Relaxed point defects in Ba3ScBi3 (Cmce)

Each is one defect in a periodic cell, named by the atoms that it adds and removes. Nearby atoms may have rearranged, and its site needn't be the most stable one. Unless it was free, the lattice is the bulk crystal's, which may come from another functional.

Mn in place of one Sc atom (Ba24Bi24MnSc7, charge -1, atomic moments summing to 4.4 μB), relaxed in r2SCAN+rVV10:
56
Lattice="10.8779 -3.7407 0 0 -14.9628 0 0 -7.4814 -14.4951" pbc="T T T"
Sc 1.836 -11.221 -14.492
Bi 10.846 -20.819 -12.977
Bi 10.873 -13.28 -13.006
Bi 7.381 -23.963 -12.742
Bi 3.482 -20.241 -12.733
Bi 7.392 -16.53 -12.732
Bi 3.476 -12.776 -12.721
Ba 7.078 -20.212 -12.634
Ba 3.847 -16.401 -12.591
Ba 7.019 -12.581 -12.594
Ba 3.845 -8.853 -12.581
Ba 10.796 -24.793 -12.328
Ba 10.871 -17.414 -12.259
Ba 0.019 -17.393 -9.478
Ba 0.008 -9.883 -9.514
Ba 3.868 -20.102 -9.198
Ba 7.044 -16.363 -9.182
Ba 3.857 -12.615 -9.17
Ba 7.048 -8.867 -9.19
Bi 7.405 -20.235 -9.029
Bi 3.503 -16.501 -9.017
Bi 7.393 -12.76 -9.027
Bi 3.504 -9.025 -9.013
Bi 0.008 -5.84 -8.769
Bi 0.018 -13.289 -8.74
Sc 1.855 -7.479 -7.25
Sc 9.048 -18.705 -7.249
Sc 1.857 -14.966 -7.242
Sc 9.034 -11.22 -7.248
Bi 0.014 -16.639 -5.751
Bi 0.008 -9.12 -5.728
Bi 7.41 -17.172 -5.465
Bi 3.505 -13.43 -5.468
Bi 7.391 -9.684 -5.469
Bi 3.505 -5.937 -5.485
Ba 3.876 -17.308 -5.307
Ba 7.046 -13.573 -5.299
Ba 3.847 -9.827 -5.315
Ba 7.043 -6.08 -5.317
Ba 0.021 -12.531 -5.014
Ba 0.009 -5.079 -4.981
Ba 10.787 -12.608 -2.168
Ba 0.004 -1.295 -2.232
Ba 7.089 -17.189 -1.86
Ba 3.843 -13.549 -1.901
Ba 7.01 -9.86 -1.903
Ba 3.85 -6.087 -1.916
Bi 3.466 -9.669 -1.775
Bi 7.396 -5.913 -1.765
Bi 3.496 -2.204 -1.761
Bi 7.38 -13.432 -1.749
Bi 10.837 -16.588 -1.517
Bi 0 -5.419 -1.488
Mn 9.058 -14.956 0
Sc 1.797 -11.223 -0.004
Sc 9.031 -7.481 0.001

Mn in place of one Sc atom (Ba24Bi24MnSc7, charge +1, atomic moments summing to 3.1 μB), relaxed in r2SCAN+rVV10:
56
Lattice="10.8779 -3.7407 0 0 -14.9628 0 0 -7.4814 -14.4951" pbc="T T T"
Sc 1.857 -11.225 -14.486
Bi 10.814 -20.853 -12.995
Bi 0.018 -9.524 -13.017
Bi 7.406 -23.838 -12.821
Bi 3.502 -20.219 -12.733
Bi 7.414 -16.467 -12.711
Bi 3.504 -12.762 -12.716
Ba 7.08 -20.101 -12.583
Ba 3.873 -16.378 -12.584
Ba 7.034 -12.621 -12.597
Ba 3.802 -8.855 -12.563
Ba 10.843 -24.821 -12.282
Ba 0.023 -13.695 -12.239
Ba 0.003 -17.399 -9.47
Ba 10.866 -13.636 -9.522
Ba 3.842 -20.089 -9.167
Ba 7.031 -16.334 -9.161
Ba 3.834 -12.608 -9.167
Ba 7.015 -8.864 -9.152
Bi 7.386 -20.246 -9.023
Bi 3.484 -16.481 -9.04
Bi 7.37 -12.725 -9.045
Bi 3.487 -9.005 -9.023
Bi 10.855 -9.564 -8.756
Bi 0.001 -13.295 -8.737
Sc 1.832 -7.48 -7.253
Sc 9.035 -18.709 -7.249
Sc 1.849 -14.968 -7.242
Sc 9.025 -11.223 -7.246
Bi -0.001 -16.64 -5.754
Bi 10.862 -12.888 -5.751
Bi 7.393 -17.159 -5.481
Bi 3.497 -13.447 -5.454
Bi 3.488 -5.957 -5.481
Bi 7.374 -9.721 -5.441
Ba 3.844 -17.327 -5.32
Ba 7.029 -13.575 -5.335
Ba 3.835 -9.837 -5.322
Ba 7.027 -6.108 -5.326
Ba 0.009 -12.539 -5.022
Ba 10.874 -8.818 -4.973
Ba 0.032 -1.279 -2.252
Ba 10.839 -12.591 -2.229
Ba 7.112 -17.291 -1.939
Ba 3.812 -13.573 -1.903
Ba 7.029 -9.816 -1.89
Ba 3.86 -6.081 -1.927
Bi 3.491 -9.678 -1.755
Bi 7.412 -5.965 -1.776
Bi 7.394 -13.511 -1.673
Bi 3.533 -2.207 -1.75
Bi 10.837 -16.569 -1.508
Bi 0.023 -5.439 -1.473
Mn 9.093 -14.955 -0.018
Sc 1.828 -11.228 -0.009
Sc 9.074 -7.478 0.001

Cr in place of one Sc atom (Ba24Bi24CrSc7, charge +3, atomic moments summing to 2 μB), loosely relaxed in r2SCAN+rVV10:
56
Lattice="10.8779 -3.7407 0 0 -14.9628 0 0 -7.4814 -14.4951" pbc="T T T"
Cr 8.985 -22.441 -14.493
Sc 1.799 -18.695 -14.488
Bi 10.719 -20.845 -13.055
Bi 0.026 -9.5 -13.052
Bi 7.463 -23.852 -12.795
Bi 3.486 -20.222 -12.735
Bi 7.429 -16.476 -12.706
Bi 3.507 -12.745 -12.717
Ba 3.883 -16.365 -12.594
Ba 7.052 -12.626 -12.589
Ba 3.813 -8.859 -12.571
Ba 7.051 -20.035 -12.531
Ba 0.017 -21.082 -12.229
Ba 0.034 -13.681 -12.237
Ba 0.004 -9.901 -9.55
Ba 0.008 -17.377 -9.505
Ba 3.85 -20.083 -9.155
Ba 7.045 -16.339 -9.163
Ba 3.837 -12.587 -9.174
Ba 7.026 -8.875 -9.136
Bi 7.405 -20.249 -9.02
Bi 3.488 -16.474 -9.039
Bi 7.386 -12.72 -9.046
Bi 3.489 -9.003 -9.024
Bi 0.007 -13.277 -8.725
Bi 10.867 -9.53 -8.723
Sc 9.049 -18.706 -7.253
Sc 1.845 -14.967 -7.243
Sc 9.042 -11.219 -7.247
Sc 1.83 -7.484 -7.245
Bi 0.003 -16.65 -5.769
Bi 10.867 -12.919 -5.776
Bi 7.394 -17.174 -5.485
Bi 3.48 -5.961 -5.469
Ba 7.027 -13.592 -5.351
Bi 3.478 -13.45 -5.438
Bi 7.379 -9.725 -5.45
Ba 3.836 -17.324 -5.317
Ba 3.826 -9.831 -5.337
Ba 7.034 -6.111 -5.339
Ba 0.004 -12.547 -4.99
Ba 10.865 -8.801 -4.946
Ba 0.011 -8.841 -2.264
Ba 0.012 -1.278 -2.264
Ba 7.047 -17.389 -1.957
Ba 3.857 -13.552 -1.895
Ba 7.053 -9.819 -1.899
Ba 3.853 -6.099 -1.932
Bi 3.488 -9.713 -1.761
Bi 7.42 -5.989 -1.795
Bi 3.507 -2.173 -1.758
Bi 7.485 -13.545 -1.72
Bi 10.721 -16.552 -1.437
Bi 0.027 -5.458 -1.447
Sc 9.078 -7.486 -0.002
Sc 1.863 -3.732 -0.003

Cr in place of one Sc atom (Ba24Bi24CrSc7, charge +1, atomic moments summing to 2 μB), relaxed in r2SCAN+rVV10:
56
Lattice="10.8779 -3.7407 0 0 -14.9628 0 0 -7.4814 -14.4951" pbc="T T T"
Sc 1.814 -18.702 -14.493
Bi 10.752 -20.87 -13.024
Bi 0.025 -9.533 -13.013
Bi 7.456 -23.869 -12.814
Bi 3.499 -20.251 -12.746
Bi 7.413 -16.484 -12.717
Bi 3.509 -12.772 -12.726
Ba 3.88 -16.374 -12.589
Ba 7.041 -12.626 -12.596
Ba 3.843 -8.868 -12.565
Ba 7.07 -20.065 -12.544
Ba 0.023 -21.085 -12.266
Ba 0.021 -13.691 -12.246
Ba -0.001 -17.379 -9.477
Ba 10.873 -13.648 -9.512
Ba 3.849 -20.081 -9.164
Ba 7.028 -16.34 -9.159
Ba 3.829 -12.604 -9.168
Ba 7.018 -8.858 -9.15
Bi 7.383 -20.246 -9.019
Bi 3.481 -16.483 -9.041
Bi 7.37 -12.73 -9.044
Bi 3.486 -9.007 -9.029
Bi 0.001 -13.296 -8.739
Bi 10.862 -9.552 -8.745
Sc 9.033 -18.706 -7.251
Sc 1.845 -14.965 -7.241
Sc 9.027 -11.223 -7.248
Sc 1.834 -7.482 -7.248
Bi 10.874 -20.372 -5.751
Bi 10.863 -12.896 -5.756
Bi 7.385 -17.165 -5.482
Bi 3.485 -5.956 -5.47
Bi 3.488 -13.446 -5.44
Bi 7.374 -9.716 -5.447
Ba 3.841 -17.324 -5.32
Ba 7.023 -13.587 -5.349
Ba 3.835 -9.841 -5.334
Ba 7.031 -6.1 -5.334
Ba 0 -12.545 -5.019
Ba 10.875 -8.798 -4.982
Ba 0.02 -8.834 -2.237
Ba 0.019 -1.272 -2.245
Ba 7.066 -17.34 -1.952
Ba 3.864 -13.554 -1.9
Ba 7.045 -9.806 -1.9
Ba 3.862 -6.09 -1.921
Bi 3.493 -9.693 -1.757
Bi 7.413 -5.96 -1.776
Bi 3.518 -2.171 -1.75
Bi 7.458 -13.526 -1.69
Bi 10.751 -16.532 -1.473
Bi 0.024 -5.426 -1.482
Cr 9.005 -14.959 -0.002
Sc 9.072 -7.481 0.001
Sc 1.864 -3.74 -0.001

Cr in place of one Sc atom (Ba24Bi24CrSc7, charge -1, atomic moments summing to 3.2 μB), relaxed in r2SCAN+rVV10:
56
Lattice="10.8779 -3.7407 0 0 -14.9628 0 0 -7.4814 -14.4951" pbc="T T T"
Cr 9.127 -22.439 -14.494
Sc 1.84 -11.221 -14.493
Bi 10.871 -20.781 -12.972
Bi 10.871 -13.283 -13.009
Bi 7.376 -23.929 -12.764
Bi 3.477 -20.234 -12.731
Bi 7.384 -16.519 -12.728
Bi 3.477 -12.775 -12.717
Ba 7.107 -20.217 -12.639
Ba 3.829 -16.402 -12.587
Ba 7.015 -12.575 -12.613
Ba 3.838 -8.848 -12.587
Ba 10.817 -24.811 -12.301
Ba 10.872 -17.401 -12.245
Ba 0.021 -17.381 -9.491
Ba 0.003 -9.891 -9.515
Ba 3.867 -20.098 -9.197
Ba 7.039 -16.361 -9.182
Ba 3.852 -12.614 -9.17
Ba 7.042 -8.855 -9.193
Bi 7.4 -20.236 -9.027
Bi 3.505 -16.501 -9.011
Bi 7.388 -12.749 -9.043
Bi 3.497 -9.017 -9.022
Bi 10.874 -9.567 -8.753
Bi 0.018 -13.286 -8.732
Sc 9.045 -18.706 -7.25
Sc 1.848 -7.478 -7.251
Sc 1.86 -14.967 -7.24
Sc 9.023 -11.22 -7.248
Bi 0.013 -16.643 -5.76
Bi 10.876 -12.876 -5.745
Bi 7.407 -17.173 -5.471
Bi 3.507 -13.429 -5.47
Bi 7.385 -9.697 -5.45
Bi 3.497 -5.941 -5.481
Ba 3.875 -17.311 -5.304
Ba 7.041 -13.585 -5.296
Ba 3.842 -9.828 -5.316
Ba 7.037 -6.081 -5.319
Ba 0.019 -12.542 -5.002
Ba 0.006 -5.072 -4.979
Ba 10.808 -12.586 -2.198
Ba 0.012 -1.308 -2.248
Ba 7.124 -17.179 -1.857
Ba 3.817 -13.558 -1.902
Ba 6.996 -9.868 -1.878
Ba 3.856 -6.084 -1.91
Bi 3.455 -9.668 -1.776
Bi 7.397 -5.921 -1.773
Bi 3.506 -2.213 -1.762
Bi 7.372 -13.472 -1.727
Bi 10.864 -16.624 -1.522
Bi -0.001 -5.417 -1.486
Sc 1.766 -11.222 -0.002
Sc 9.027 -7.484 0

Cr in place of one Sc atom (Ba24Bi24CrSc7, charge -3, atomic moments summing to 3.2 μB), relaxed in r2SCAN+rVV10:
56
Lattice="10.8779 -3.7407 0 0 -14.9628 0 0 -7.4814 -14.4951" pbc="T T T"
Cr 9.149 -22.443 -14.493
Sc 1.828 -11.218 -14.488
Bi 10.858 -13.287 -12.995
Bi 0.037 -17.024 -12.939
Bi 7.342 -23.99 -12.723
Ba 7.131 -20.296 -12.669
Bi 3.493 -20.247 -12.743
Bi 7.374 -16.545 -12.75
Bi 3.469 -12.787 -12.727
Ba 3.817 -16.422 -12.573
Ba 7.013 -12.585 -12.591
Ba 3.845 -8.852 -12.574
Ba 10.764 -24.756 -12.373
Ba 10.858 -17.392 -12.242
Ba 0.017 -17.366 -9.454
Ba 0.014 -9.872 -9.49
Ba 3.873 -20.111 -9.212
Ba 7.075 -16.401 -9.177
Ba 3.827 -12.647 -9.158
Ba 7.06 -8.867 -9.199
Bi 7.406 -20.253 -9.032
Bi 3.519 -16.518 -8.998
Bi 7.383 -12.78 -9.016
Bi 3.506 -9.04 -9.003
Bi 0.013 -13.258 -8.763
Bi 0.001 -5.831 -8.798
Sc 9.076 -18.707 -7.253
Sc 1.826 -14.964 -7.24
Sc 9.048 -11.223 -7.249
Sc 1.836 -7.475 -7.246
Bi 0.019 -16.669 -5.73
Bi 0.013 -9.127 -5.695
Bi 7.402 -17.156 -5.472
Bi 3.503 -13.405 -5.482
Bi 7.38 -9.662 -5.484
Bi 3.516 -5.923 -5.488
Ba 3.856 -17.275 -5.31
Ba 7.043 -13.562 -5.295
Ba 3.826 -9.825 -5.308
Ba 7.078 -6.037 -5.327
Ba 0.018 -12.558 -5.041
Ba 0.004 -5.087 -5.001
Ba 0.002 -1.32 -2.25
Ba 10.749 -12.645 -2.119
Ba 3.817 -13.537 -1.921
Ba 6.993 -9.856 -1.909
Ba 3.846 -6.08 -1.916
Ba 7.149 -17.103 -1.828
Bi 7.343 -13.417 -1.771
Bi 3.46 -9.647 -1.766
Bi 7.385 -5.897 -1.757
Bi 3.505 -2.208 -1.745
Bi 0.029 -12.906 -1.553
Bi 10.874 -9.153 -1.498
Sc 1.772 -11.223 -0.004
Sc 9.016 -7.484 -0.003

Cr in place of one Sc atom (Ba24Bi24CrSc7, atomic moments summing to 2.7 μB), relaxed in r2SCAN+rVV10:
56
Lattice="10.8779 -3.7407 0 0 -14.9628 0 0 -7.4814 -14.4951" pbc="T T T"
Cr 9.083 -22.437 -14.488
Sc 1.854 -11.226 -14.493
Bi 10.827 -20.833 -13.012
Bi 0.01 -9.543 -13.008
Bi 7.408 -23.877 -12.79
Bi 3.488 -20.231 -12.723
Bi 7.4 -16.498 -12.724
Bi 3.497 -12.775 -12.722
Ba 7.07 -20.127 -12.58
Ba 3.857 -16.388 -12.589
Ba 7.032 -12.588 -12.598
Ba 3.822 -8.845 -12.576
Ba 10.839 -24.819 -12.288
Ba 0.011 -13.68 -12.247
Ba 0.005 -17.39 -9.488
Ba 10.876 -13.642 -9.51
Ba 3.853 -20.09 -9.175
Ba 7.029 -16.345 -9.167
Ba 3.84 -12.609 -9.17
Ba 7.026 -8.863 -9.183
Bi 7.391 -20.241 -9.027
Bi 3.486 -16.49 -9.03
Bi 7.377 -12.743 -9.038
Bi 3.489 -9.013 -9.021
Bi 10.865 -9.562 -8.752
Bi 0.004 -13.293 -8.738
Sc 9.036 -18.706 -7.25
Sc 1.839 -7.478 -7.25
Sc 1.848 -14.965 -7.242
Sc 9.024 -11.222 -7.249
Bi 0.001 -16.636 -5.754
Bi 10.868 -12.885 -5.752
Bi 7.395 -17.162 -5.478
Bi 3.501 -13.44 -5.463
Bi 7.378 -9.708 -5.452
Bi 3.488 -5.947 -5.477
Ba 3.855 -17.318 -5.313
Ba 7.036 -13.576 -5.299
Ba 3.839 -9.836 -5.325
Ba 7.029 -6.099 -5.328
Ba 0.012 -12.537 -5.006
Ba 0.002 -5.063 -4.981
Ba 10.846 -12.586 -2.22
Ba 0.02 -1.291 -2.242
Ba 7.092 -17.279 -1.919
Ba 3.832 -13.57 -1.902
Ba 7.02 -9.846 -1.891
Ba 3.86 -6.089 -1.919
Bi 3.487 -9.672 -1.773
Bi 7.409 -5.94 -1.774
Bi 3.512 -2.198 -1.757
Bi 7.413 -13.501 -1.694
Bi 10.842 -16.576 -1.488
Bi 0.015 -5.423 -1.488
Sc 1.822 -11.222 -0.008
Sc 9.054 -7.484 -0.004

Cr in place of one Sc atom (Ba24Bi24CrSc7, charge +2, atomic moments summing to 1.4 μB), loosely relaxed in r2SCAN+rVV10:
56
Lattice="10.8779 -3.7407 0 0 -14.9628 0 0 -7.4814 -14.4951" pbc="T T T"
Sc 1.799 -18.698 -14.49
Bi 10.727 -20.858 -13.038
Bi 0.024 -9.517 -13.029
Bi 7.457 -23.855 -12.801
Bi 3.491 -20.228 -12.741
Bi 7.422 -16.481 -12.712
Bi 3.514 -12.754 -12.724
Ba 3.887 -16.363 -12.597
Ba 7.05 -12.626 -12.597
Ba 3.829 -8.864 -12.572
Ba 7.05 -20.043 -12.535
Ba 0.016 -21.082 -12.246
Ba 0.036 -13.685 -12.246
Ba 0.006 -17.374 -9.488
Ba 0.002 -9.899 -9.528
Ba 3.851 -20.083 -9.158
Ba 7.046 -16.345 -9.166
Ba 3.836 -12.591 -9.175
Ba 7.028 -8.87 -9.147
Bi 7.395 -20.248 -9.015
Bi 3.495 -16.471 -9.037
Bi 7.382 -12.727 -9.045
Bi 3.492 -9.001 -9.024
Bi 0.004 -13.283 -8.734
Bi 10.862 -9.538 -8.733
Sc 9.052 -18.706 -7.253
Sc 1.844 -14.963 -7.241
Sc 9.039 -11.222 -7.247
Sc 1.829 -7.48 -7.246
Bi 0.004 -16.639 -5.756
Bi 10.866 -12.912 -5.767
Bi 7.383 -17.182 -5.484
Bi 7.374 -9.725 -5.452
Bi 3.482 -5.955 -5.47
Ba 7.021 -13.587 -5.351
Bi 3.484 -13.444 -5.44
Ba 3.83 -17.32 -5.316
Ba 3.828 -9.836 -5.331
Ba 7.033 -6.109 -5.34
Ba 0.008 -12.553 -5.001
Ba 10.867 -8.799 -4.967
Ba 0.011 -8.838 -2.25
Ba 0.011 -1.272 -2.251
Ba 7.049 -17.376 -1.942
Ba 3.863 -13.552 -1.897
Ba 7.046 -9.817 -1.899
Ba 3.858 -6.095 -1.925
Bi 3.488 -9.707 -1.757
Bi 7.416 -5.984 -1.791
Bi 3.512 -2.171 -1.755
Bi 7.47 -13.549 -1.715
Bi 10.727 -16.542 -1.452
Bi 0.027 -5.44 -1.469
Cr 8.992 -14.958 0.001
Sc 9.078 -7.485 0
Sc 1.863 -3.734 -0.002

Cr in place of one Sc atom (Ba48Bi48CrSc15, charge -2, atomic moments summing to 3.8 μB), relaxed in r2SCAN+rVV10:
112
Lattice="0 -14.9628 0 0 -7.4814 14.4951 -21.7559 0 0" pbc="T T T"
Sc -12.733 -7.483 0.001
Sc -9.048 -7.483 0
Sc -19.908 -3.739 0.008
Sc -1.858 -3.738 0.005
Cr -12.598 -0.001 0.002
Sc -9.1 0 -0.001
Bi -10.833 -13.28 1.544
Bi -0.011 -9.566 1.489
Bi -10.879 -5.793 1.479
Bi -0.014 -2.08 1.497
Bi -18.259 -12.758 1.756
Ba -14.59 -12.815 1.799
Bi -3.498 -12.769 1.766
Bi -14.36 -9.062 1.758
Bi -7.392 -9.023 1.766
Bi -18.287 -5.311 1.775
Bi -3.504 -5.291 1.77
Bi -14.404 -1.542 1.778
Bi -7.396 -1.545 1.763
Ba -7.088 -12.648 1.906
Ba -17.866 -8.907 1.912
Ba -3.876 -8.881 1.911
Ba -14.721 -5.091 1.908
Ba -7.077 -5.11 1.918
Ba -17.879 -1.399 1.911
Ba -3.887 -1.397 1.91
Ba -11.001 -2.319 2.129
Ba -21.745 -13.647 2.248
Ba -10.892 -9.928 2.261
Ba -0.004 -6.176 2.251
Ba -0.01 -17.378 4.989
Ba -10.876 -13.657 4.992
Ba 0 -9.899 4.987
Ba -10.884 -6.122 4.963
Ba -7.067 -16.353 5.293
Ba -14.711 -16.344 5.288
Ba -17.867 -12.614 5.296
Ba -3.861 -12.606 5.313
Ba -14.712 -8.881 5.304
Ba -7.044 -8.86 5.317
Ba -17.896 -5.127 5.321
Ba -3.864 -5.122 5.323
Bi -18.278 -16.496 5.481
Bi -3.506 -16.491 5.477
Bi -7.377 -12.751 5.484
Bi -14.352 -12.743 5.468
Bi -18.268 -9.015 5.478
Bi -3.493 -9.014 5.47
Bi -14.377 -5.286 5.49
Bi -7.38 -5.28 5.49
Bi -10.877 -17.064 5.72
Bi -0.01 -13.284 5.761
Bi -10.865 -9.522 5.769
Bi -0.007 -5.803 5.762
Sc -19.916 -14.959 7.247
Sc -1.853 -14.964 7.248
Sc -12.706 -11.222 7.247
Sc -9.038 -11.223 7.247
Sc -19.916 -7.486 7.249
Sc -1.853 -7.48 7.246
Sc -12.727 -3.741 7.249
Sc -9.041 -3.742 7.248
Bi -0.007 -16.641 8.733
Bi -10.865 -12.923 8.726
Bi -0.011 -9.161 8.733
Bi -10.877 -5.383 8.776
Bi -14.376 -17.159 9.009
Bi -7.378 -17.166 9.004
Bi -18.266 -13.429 9.015
Bi -3.491 -13.431 9.026
Bi -14.35 -9.701 9.029
Bi -7.375 -9.695 9.009
Bi -3.504 -5.953 9.019
Bi -18.276 -5.949 9.014
Ba -17.896 -17.318 9.174
Ba -3.863 -17.323 9.173
Ba -14.71 -13.564 9.193
Ba -7.042 -13.584 9.177
Ba -17.865 -9.83 9.198
Ba -3.86 -9.839 9.182
Ba -14.71 -6.102 9.209
Ba -7.065 -6.092 9.2
Ba -10.883 -16.324 9.533
Ba 0.001 -12.545 9.507
Ba -10.873 -8.79 9.503
Ba -0.009 -5.066 9.506
Ba -0.006 -16.268 12.244
Ba -10.891 -12.518 12.234
Ba -21.743 -8.797 12.247
Ba -11.005 -20.129 12.367
Ba -17.881 -21.046 12.585
Ba -3.889 -21.049 12.584
Ba -14.723 -17.354 12.588
Ba -7.078 -17.336 12.576
Ba -3.876 -13.564 12.583
Ba -17.865 -13.538 12.583
Ba -7.087 -9.799 12.588
Bi -14.406 -20.906 12.72
Bi -7.398 -20.9 12.729
Bi -3.506 -17.154 12.725
Bi -18.288 -17.134 12.72
Bi -14.36 -13.385 12.738
Bi -7.392 -13.423 12.728
Bi -18.257 -9.686 12.739
Bi -3.497 -9.675 12.729
Ba -14.588 -9.631 12.698
Bi -0.016 -20.364 12.997
Bi -10.88 -16.653 13.017
Bi -0.009 -12.877 13.005
Bi -10.835 -9.166 12.951
Sc -19.91 -18.705 14.486
Sc -1.86 -18.706 14.49
